Relaxed structures: P-1 HfZrO4(101) [baddeleyite (-101)] on P21/c As2Se3(010)

3 cells of HfZrO4(101) on 2 of As2Se3(010), with [1-1-1] along [100]; the film is strained by +3.8% and −4.2% in the plane and +0.8% along its normal. The learned potential PET-MAD placed the film on the substrate, for up to three pairs of terminations. DFT then relaxed up to 6 Å on each side of the interface, with the rest of the substrate held and the rest of the film rigid, and the same atoms of each slab alone.

The strained slab of P-1 HfZrO4(101) [baddeleyite (-101)] alone (30 Hf, 120 O and 30 Zr atoms), relaxed in r2SCAN+rVV10:
180
Lattice="8.6126 0 0 -0.1093 12.1222 0 0 0 33.6" pbc="T T F"
O 7.713 1.533 6.892
O 4.806 5.575 6.892
O 1.9 9.616 6.891
Hf 5.954 0.895 7.729
O 1.95 2.848 7.74
Hf 3.047 4.936 7.729
O 7.657 6.889 7.739
Hf 0.141 8.977 7.729
O 4.75 10.93 7.74
O 3.844 1.012 7.883
O 0.939 5.054 7.884
O 6.645 9.095 7.884
Hf 8.555 2.949 8.063
Hf 5.649 6.99 8.063
Hf 2.742 11.031 8.063
O 6.295 2.738 8.453
O 3.39 6.778 8.453
O 0.482 10.819 8.454
O 3.886 3.967 9.153
O 0.979 8.008 9.152
O 6.684 12.05 9.153
Zr 2.833 2.034 9.403
Zr 8.539 6.075 9.403
Zr 5.632 10.115 9.403
O 0.426 1.731 9.629
O 6.132 5.772 9.629
O 3.225 9.813 9.629
O 2.309 0.013 9.87
O 8.014 4.053 9.87
O 5.107 8.094 9.87
Zr 5.761 3.711 10.112
Zr 2.854 7.752 10.112
Zr -0.053 11.793 10.112
O 4.663 1.925 10.506
O 1.756 5.966 10.507
O 7.461 10.007 10.507
O 2.108 3.187 11.025
O 7.814 7.227 11.025
O 4.907 11.268 11.025
Hf 0.091 2.755 11.525
Hf 5.796 6.796 11.525
Hf 2.889 10.836 11.525
O 7.572 0.688 11.722
O 4.665 4.728 11.721
O 1.757 8.769 11.721
O 6.614 2.98 11.89
O 3.707 7.021 11.89
O 0.8 11.062 11.89
Hf 5.483 0.883 12.029
Hf 2.576 4.924 12.029
Hf 8.281 8.965 12.029
O 3.45 0.403 12.567
O 0.542 4.444 12.567
O 6.248 8.484 12.567
O 0.951 1.698 12.994
O 6.657 5.739 12.994
O 3.749 9.78 12.994
Zr 5.513 4.005 13.543
Zr 2.606 8.046 13.543
Zr 8.311 12.086 13.543
O 3.189 3.641 13.714
O 0.282 7.681 13.714
O 5.987 11.722 13.714
O 5.077 1.952 13.87
O 2.17 5.992 13.87
O 7.876 10.033 13.87
Zr 2.752 1.589 14.039
Zr 8.457 5.63 14.039
Zr 5.55 9.671 14.039
O 7.315 3.889 14.584
O 4.408 7.93 14.584
O 1.501 11.97 14.584
O 7.727 1.149 15.017
O 4.819 5.19 15.017
O 1.912 9.23 15.017
Hf 5.686 0.637 15.526
Hf 2.779 4.678 15.526
Hf 8.484 8.719 15.526
O 1.669 2.617 15.707
O 7.375 6.658 15.707
O 4.467 10.699 15.707
O 3.618 0.882 15.873
O 0.711 4.923 15.873
O 6.416 8.964 15.873
Hf 8.218 2.866 16.057
Hf 5.31 6.907 16.057
Hf 2.403 10.947 16.057
O 6.18 2.352 16.567
O 3.272 6.392 16.567
O 0.365 10.433 16.567
O 3.681 3.647 16.994
O 0.774 7.688 16.994
O 6.479 11.728 16.994
Zr 2.538 1.913 17.543
Zr 8.243 5.954 17.543
Zr 5.336 9.994 17.543
O 0.214 1.548 17.714
O 5.919 5.589 17.714
O 3.012 9.63 17.714
O 7.808 3.9 17.87
O 4.9 7.941 17.87
O 1.993 11.982 17.87
Zr 5.482 3.537 18.039
Zr 2.574 7.578 18.039
Zr 8.28 11.619 18.039
O 4.34 1.797 18.584
O 1.433 5.838 18.584
O 7.138 9.878 18.584
O 1.844 3.097 19.017
O 7.549 7.138 19.017
O 4.642 11.179 19.017
Hf 8.416 2.586 19.526
Hf 5.509 6.626 19.526
Hf 2.602 10.667 19.526
O 7.307 0.525 19.707
O 4.399 4.566 19.707
O 1.492 8.607 19.707
O 6.348 2.831 19.874
O 3.441 6.871 19.874
O 0.534 10.912 19.874
Hf 5.243 0.774 20.057
Hf 2.335 4.814 20.057
Hf 8.041 8.855 20.057
O 3.204 0.259 20.567
O 0.297 4.3 20.567
O 6.002 8.341 20.567
O 0.706 1.555 20.995
O 6.412 5.595 20.995
O 3.504 9.636 20.995
Zr 5.289 3.857 21.572
Zr 2.382 7.898 21.572
Zr 8.087 11.939 21.572
O 2.937 3.49 21.707
O 0.029 7.531 21.707
O 5.735 11.571 21.707
O 4.806 1.802 21.853
O 1.899 5.843 21.853
O 7.604 9.883 21.853
Zr 2.476 1.426 22.035
Zr 8.181 5.467 22.035
Zr 5.274 9.508 22.035
O 7.109 3.723 22.58
O 4.202 7.764 22.58
O 1.294 11.805 22.58
O 7.466 0.928 23.102
O 4.559 4.969 23.102
O 1.651 9.009 23.102
Hf 5.396 0.477 23.477
Hf 2.489 4.518 23.477
Hf 8.194 8.559 23.477
O 1.423 2.531 23.699
O 7.128 6.572 23.699
O 4.221 10.612 23.699
O 3.345 0.814 23.951
O 0.438 4.854 23.951
O 6.143 8.895 23.951
Hf 7.976 2.675 24.178
Hf 5.069 6.716 24.178
Hf 2.162 10.757 24.178
O 5.798 2.3 24.434
O 2.89 6.341 24.434
O -0.017 10.382 24.434
O 3.242 3.696 25.13
O 0.335 7.737 25.13
O 6.04 11.778 25.13
Zr 2.312 1.657 25.538
Zr 8.018 5.698 25.538
Zr 5.11 9.738 25.538
O 0.005 1.401 25.706
O 5.71 5.442 25.706
O 2.803 9.483 25.706
Zr 5.116 3.424 25.842
O 7.493 3.759 25.837
Zr 2.209 7.465 25.842
O 4.586 7.8 25.837
Zr 7.914 11.506 25.842
O 1.679 11.841 25.837
O 3.933 1.972 26.72
O 1.026 6.012 26.72
O 6.731 10.053 26.72

The interface (40 As, 30 Hf, 120 O, 60 Se and 30 Zr atoms), relaxed in r2SCAN+rVV10:
280
Lattice="8.6126 0 0 -0.1093 12.1222 0 0 0 60.48" pbc="T T F"
Se 2.314 10.37 7.882
Se 6.62 10.37 7.882
Se 2.379 4.961 8.038
Se 6.686 4.961 8.038
As 3.853 12.05 8.732
As 8.16 12.05 8.732
As 3.94 3.297 8.874
As 8.246 3.297 8.874
Se 0.331 7.639 8.931
Se 4.638 7.639 8.931
Se 2.532 1.573 9.871
Se 6.838 1.573 9.871
As 1.745 9.346 9.965
As 6.052 9.346 9.965
As 1.745 6.024 10.084
As 6.051 6.024 10.084
Se 0.171 11.004 10.79
Se 4.478 11.004 10.79
Se 0.216 4.325 10.966
Se 4.523 4.325 10.966
Se 4.123 7.921 12.866
Se 8.43 7.921 12.866
Se 4.177 1.185 13.151
Se 8.484 1.185 13.151
As 2.615 6.195 13.714
As 6.922 6.195 13.714
As 2.608 2.859 13.932
As 6.914 2.859 13.932
Se 1.806 10.65 13.979
Se 6.112 10.65 13.979
Se 4.013 4.589 14.939
Se 8.32 4.589 14.939
As 0.4 8.92 14.985
As 4.707 8.92 14.985
As 0.517 0.134 15.204
As 4.823 0.134 15.204
Se 1.97 7.246 15.766
Se 6.276 7.246 15.766
Se 2.025 1.86 16.051
Se 6.331 1.86 16.051
Se 2.172 10.262 17.857
Se 6.478 10.262 17.857
Se 2.227 4.877 18.142
Se 6.534 4.877 18.142
As 3.68 11.988 18.705
As 7.987 11.988 18.705
As 3.797 3.203 18.923
As 8.103 3.203 18.923
Se 0.184 7.533 18.97
Se 4.49 7.533 18.97
Se 2.392 1.472 19.93
Se 6.698 1.472 19.93
As 1.589 9.264 19.976
As 5.895 9.264 19.976
As 1.582 5.927 20.195
As 5.888 5.927 20.195
Se 0.02 10.938 20.757
Se 4.326 10.938 20.757
Se 0.074 4.201 21.042
Se 4.38 4.201 21.042
Se 4.123 7.921 22.848
Se 8.43 7.921 22.848
Se 4.177 1.185 23.133
Se 8.484 1.185 23.133
As 2.615 6.195 23.696
As 6.922 6.195 23.696
As 2.608 2.859 23.914
As 6.914 2.859 23.914
Se 1.806 10.65 23.961
Se 6.112 10.65 23.961
Se 4.013 4.589 24.921
Se 8.32 4.589 24.921
As 0.4 8.92 24.967
As 4.707 8.92 24.967
As 0.517 0.134 25.186
As 4.823 0.134 25.186
Se 1.97 7.246 25.748
Se 6.276 7.246 25.748
Se 2.025 1.86 26.033
Se 6.331 1.86 26.033
Se 1.909 10.163 27.852
Se 6.462 9.907 28.079
Se 6.297 4.892 28.216
As 3.399 11.77 28.505
Se 1.85 5.038 28.556
As 3.393 3.148 28.672
As 7.839 3.128 28.848
As 7.944 11.733 28.76
Se 4.16 7.419 29.442
Se 6.424 1.282 29.606
Se 2.139 1.356 29.731
As 5.717 9.129 30.232
As 5.629 5.669 30.382
Se 0.043 7.414 30.71
Se 4.318 3.657 30.834
As 1.689 9.407 30.77
Se 4.231 10.946 30.815
As 1.398 5.36 30.895
Se 8.511 11.07 31.03
Se 8.26 3.72 31.152
O 1.846 9.3 32.575
O 7.422 1.359 32.874
O 4.547 5.495 32.931
Zr 3.346 3.808 33.565
Zr 0.413 7.723 33.554
Zr 6.166 11.945 33.552
O 1.089 3.475 33.707
O 6.818 7.494 33.692
O 3.888 11.584 33.728
O 2.847 1.795 33.804
O -0.022 5.793 33.791
O 5.589 9.826 33.768
Zr 0.499 1.529 33.94
Zr 6.205 5.563 33.966
Zr 3.485 9.633 33.981
O 5.252 3.557 34.317
O 2.334 7.698 34.347
O 8.053 11.648 34.322
O 8.453 9.022 34.932
O 5.667 0.897 35.048
O 2.729 4.964 35.026
Hf 3.463 0.553 35.341
Hf 6.327 8.604 35.325
Hf 0.582 4.541 35.361
O 8.109 2.403 35.548
O 2.302 10.475 35.517
O 5.197 6.454 35.563
O 1.391 0.66 35.766
O 7.109 4.703 35.779
O 4.242 8.766 35.775
Hf 3.12 6.774 35.948
Hf 6.038 2.728 35.968
Hf 0.235 10.795 35.952
O 3.99 2.281 36.388
O 1.067 6.315 36.375
O 6.79 10.348 36.371
O 1.445 3.517 36.917
O 7.164 7.566 36.896
O 4.234 11.609 36.909
Zr 0.351 1.757 37.443
Zr 6.057 5.81 37.438
Zr 3.152 9.858 37.431
O 6.642 1.404 37.615
O 3.728 5.446 37.612
O 0.825 9.483 37.601
O 5.6 3.755 37.766
O 2.696 7.795 37.75
O 8.399 11.826 37.757
Zr 3.263 3.398 37.913
Zr 0.358 7.431 37.908
Zr 6.053 11.471 37.896
O 2.132 1.641 38.467
O 7.837 5.682 38.467
O 4.93 9.723 38.467
O 8.249 2.942 38.9
O 5.341 6.983 38.9
O 2.434 11.024 38.9
Hf 6.208 2.43 39.409
Hf 3.301 6.471 39.409
Hf 0.394 10.512 39.409
O 5.099 0.37 39.59
O 2.191 4.41 39.59
O 7.897 8.451 39.59
O 4.14 2.675 39.757
O 1.233 6.716 39.757
O 6.938 10.757 39.757
Hf 3.034 0.618 39.941
Hf 0.127 4.659 39.941
Hf 5.833 8.7 39.941
O 0.996 0.104 40.45
O 6.702 4.145 40.45
O 3.794 8.186 40.45
O 7.111 1.399 40.878
O 4.204 5.44 40.878
O 1.296 9.481 40.878
Zr 3.06 3.706 41.427
Zr 0.153 7.747 41.427
Zr 5.858 11.788 41.427
O 0.736 3.342 41.598
O 6.441 7.383 41.598
O 3.534 11.423 41.598
O 2.624 1.653 41.754
O 8.33 5.694 41.754
O 5.422 9.734 41.754
Zr 0.298 1.29 41.922
Zr 6.004 5.331 41.922
Zr 3.096 9.371 41.922
O 4.862 3.59 42.467
O 1.955 7.631 42.467
O 7.66 11.671 42.467
O 5.274 0.85 42.9
O 2.366 4.891 42.9
O 8.072 8.931 42.9
Hf 3.233 0.338 43.409
Hf 0.326 4.379 43.409
Hf 6.031 8.42 43.409
O 7.829 2.318 43.59
O 4.922 6.359 43.59
O 2.014 10.4 43.59
O 1.165 0.583 43.757
O 6.87 4.624 43.757
O 3.963 8.665 43.757
Hf 5.765 2.567 43.941
Hf 2.857 6.608 43.941
Hf -0.05 10.648 43.941
O 3.727 2.053 44.45
O 0.819 6.093 44.45
O 6.524 10.134 44.45
O 1.228 3.348 44.878
O 6.934 7.389 44.878
O 4.026 11.43 44.878
Zr 0.085 1.614 45.427
Zr 5.79 5.655 45.427
Zr 2.883 9.695 45.427
O 6.373 1.25 45.598
O 3.466 5.29 45.598
O 0.558 9.331 45.598
O 5.355 3.601 45.754
O 2.447 7.642 45.754
O 8.152 11.683 45.754
Zr 3.029 3.239 45.923
Zr 0.121 7.279 45.923
Zr 5.827 11.32 45.923
O 1.887 1.498 46.467
O 7.592 5.539 46.467
O 4.685 9.579 46.467
O 8.004 2.799 46.901
O 5.096 6.839 46.901
O 2.189 10.88 46.901
Hf 5.971 2.318 47.441
Hf 3.063 6.359 47.441
Hf 0.156 10.4 47.441
O 4.841 0.216 47.577
O 1.934 4.257 47.577
O 7.639 8.297 47.577
O 3.877 2.51 47.741
O 0.969 6.55 47.741
O 6.675 10.591 47.741
Hf 2.756 0.452 47.943
Hf 8.461 4.492 47.943
Hf 5.554 8.533 47.943
O 0.738 0.015 48.446
O 6.444 4.056 48.446
O 3.536 8.097 48.446
O 6.79 1.268 48.962
O 3.882 5.309 48.962
O 0.975 9.35 48.962
Zr 2.785 3.527 49.361
Zr 8.49 7.567 49.361
Zr 5.583 11.608 49.361
O 0.535 3.186 49.598
O 6.24 7.227 49.598
O 3.333 11.267 49.598
O 2.426 1.465 49.836
O 8.132 5.506 49.836
O 5.224 9.547 49.836
Zr 0.01 1.173 50.061
Zr 5.715 5.213 50.061
Zr 2.808 9.254 50.061
O 4.665 3.279 50.318
O 1.758 7.319 50.318
O 7.463 11.36 50.318
O 5.159 0.446 51.029
O 2.251 4.487 51.029
O 7.957 8.528 51.029
Hf 2.885 0.242 51.409
Hf -0.022 4.283 51.409
Hf 5.683 8.324 51.409
O 7.601 2.215 51.585
O 4.694 6.256 51.585
O 1.787 10.297 51.585
O 0.887 0.387 51.735
Hf 5.492 2.291 51.735
O 6.592 4.427 51.735
Hf 2.585 6.332 51.735
O 3.685 8.468 51.735
Hf 8.29 10.373 51.735
O 3.737 1.657 52.583
O 0.83 5.698 52.583
O 6.535 9.739 52.583

The strained slab of P-1 HfZrO4(101) [baddeleyite (-101)] alone (30 Hf, 120 O and 30 Zr atoms), relaxed in r2SCAN+rVV10:
180
Lattice="8.6126 0 0 -0.1093 12.1222 0 0 0 33.6" pbc="T T F"
O 7.507 1.197 6.894
O 4.6 5.236 6.895
O 1.693 9.278 6.894
O 1.079 3.449 7.788
Zr 3.403 3.786 7.761
O 6.784 7.489 7.787
Zr 0.496 7.827 7.761
O 3.877 11.53 7.787
Zr 6.202 11.868 7.761
O 2.845 1.755 7.891
O 8.553 5.797 7.891
O 5.645 9.838 7.891
Zr 0.512 1.511 8.066
Zr 6.217 5.551 8.066
Zr 3.31 9.592 8.066
O 5.286 3.523 8.487
O 2.378 7.566 8.489
O 8.084 11.606 8.488
O 5.659 0.875 9.184
O 2.752 4.916 9.184
O 8.457 8.957 9.183
Hf 3.475 0.506 9.429
Hf 0.568 4.548 9.429
Hf 6.273 8.588 9.429
O 8.097 2.371 9.653
O 5.189 6.411 9.653
O 2.282 10.452 9.653
O 1.411 0.649 9.901
O 7.116 4.69 9.901
O 4.209 8.731 9.901
Hf 6.047 2.702 10.13
Hf 3.14 6.743 10.131
Hf 0.233 10.783 10.131
O 3.973 2.254 10.499
O 1.067 6.294 10.5
O 6.772 10.335 10.499
O 1.428 3.501 11.03
O 7.134 7.541 11.03
O 4.226 11.583 11.03
Zr 0.359 1.754 11.566
Zr 6.064 5.794 11.566
Zr 3.157 9.835 11.566
O 6.64 1.376 11.751
O 3.733 5.417 11.751
O 0.826 9.458 11.751
O 5.599 3.731 11.9
O 2.692 7.772 11.9
O 8.397 11.812 11.9
Zr 3.246 3.364 12.033
Zr 0.339 7.405 12.033
Zr 6.044 11.446 12.033
O 2.127 1.617 12.603
O 7.832 5.658 12.603
O 4.925 9.699 12.603
O 8.244 2.918 13.036
O 5.336 6.958 13.036
O 2.429 10.999 13.036
Hf 6.203 2.406 13.545
Hf 3.296 6.447 13.545
Hf 0.389 10.488 13.545
O 5.094 0.345 13.726
O 2.187 4.386 13.726
O 7.892 8.427 13.726
O 4.135 2.651 13.893
O 1.228 6.692 13.893
O 6.933 10.733 13.893
Hf 3.03 0.594 14.076
Hf 0.122 4.635 14.076
Hf 5.828 8.675 14.076
O 0.991 0.08 14.586
O 6.697 4.121 14.586
O 3.79 8.161 14.586
O 7.106 1.375 15.014
O 4.199 5.416 15.014
O 1.291 9.457 15.014
Zr 3.055 3.682 15.563
Zr 0.148 7.723 15.563
Zr 5.853 11.763 15.563
O 0.731 3.317 15.733
O 6.436 7.358 15.733
O 3.529 11.399 15.733
O 2.619 1.629 15.89
O 8.325 5.669 15.89
O 5.418 9.71 15.89
Zr 0.293 1.266 16.058
Zr 5.999 5.306 16.058
Zr 3.092 9.347 16.058
O 4.857 3.566 16.603
O 1.95 7.606 16.603
O 7.655 11.647 16.603
O 5.269 0.826 17.036
O 2.361 4.866 17.036
O 8.067 8.907 17.036
Hf 3.228 0.314 17.545
Hf 0.321 4.355 17.545
Hf 6.026 8.395 17.545
O 7.824 2.294 17.726
O 4.917 6.335 17.726
O 2.009 10.376 17.726
O 1.16 0.559 17.893
O 6.865 4.6 17.893
O 3.958 8.64 17.893
Hf 5.76 2.543 18.077
Hf 2.852 6.583 18.077
Hf -0.055 10.624 18.077
O 3.722 2.028 18.586
O 0.814 6.069 18.586
O 6.52 10.11 18.586
O 1.223 3.324 19.014
O 6.929 7.364 19.014
O 4.021 11.405 19.014
Zr 0.08 1.59 19.563
Zr 5.785 5.63 19.563
Zr 2.878 9.671 19.563
O 6.368 1.225 19.734
O 3.461 5.266 19.734
O 0.554 9.307 19.734
O 5.35 3.577 19.89
O 2.442 7.618 19.89
O 8.148 11.659 19.89
Zr 3.024 3.214 20.058
Zr 0.116 7.255 20.058
Zr 5.822 11.296 20.058
O 1.882 1.474 20.603
O 7.587 5.514 20.603
O 4.68 9.555 20.603
O 7.999 2.774 21.036
O 5.091 6.815 21.036
O 2.184 10.856 21.036
Hf 5.966 2.294 21.577
Hf 3.058 6.335 21.577
Hf 0.151 10.375 21.577
O 4.836 0.192 21.713
O 1.929 4.232 21.713
O 7.634 8.273 21.713
O 3.872 2.485 21.877
O 0.964 6.526 21.877
O 6.67 10.567 21.877
Hf 2.751 0.427 22.079
Hf 8.456 4.468 22.079
Hf 5.549 8.509 22.079
O 6.439 4.032 22.582
O 3.532 8.073 22.582
O 0.624 12.113 22.582
O 6.785 1.244 23.098
O 3.877 5.285 23.098
O 0.97 9.326 23.098
Zr 2.78 3.502 23.496
Zr 8.485 7.543 23.496
Zr 5.578 11.584 23.496
O 0.53 3.162 23.734
O 6.235 7.202 23.734
O 3.328 11.243 23.734
O 2.421 1.441 23.972
O 8.127 5.482 23.972
O 5.219 9.522 23.972
Zr 0.005 1.148 24.197
Zr 5.71 5.189 24.197
Zr 2.803 9.23 24.197
O 4.66 3.254 24.453
O 1.753 7.295 24.453
O 7.458 11.336 24.453
O 5.154 0.422 25.165
O 2.246 4.463 25.165
O 7.952 8.504 25.165
Hf 2.88 0.218 25.544
Hf -0.027 4.259 25.544
Hf 5.678 8.3 25.544
O 7.596 2.191 25.721
O 4.689 6.232 25.721
O 1.782 10.272 25.721
O 0.882 0.362 25.871
Hf 5.487 2.267 25.871
O 6.587 4.403 25.871
Hf 2.58 6.308 25.871
O 3.68 8.444 25.871
Hf 8.285 10.349 25.871
O 3.732 1.633 26.719
O 0.825 5.674 26.719
O 6.531 9.715 26.719
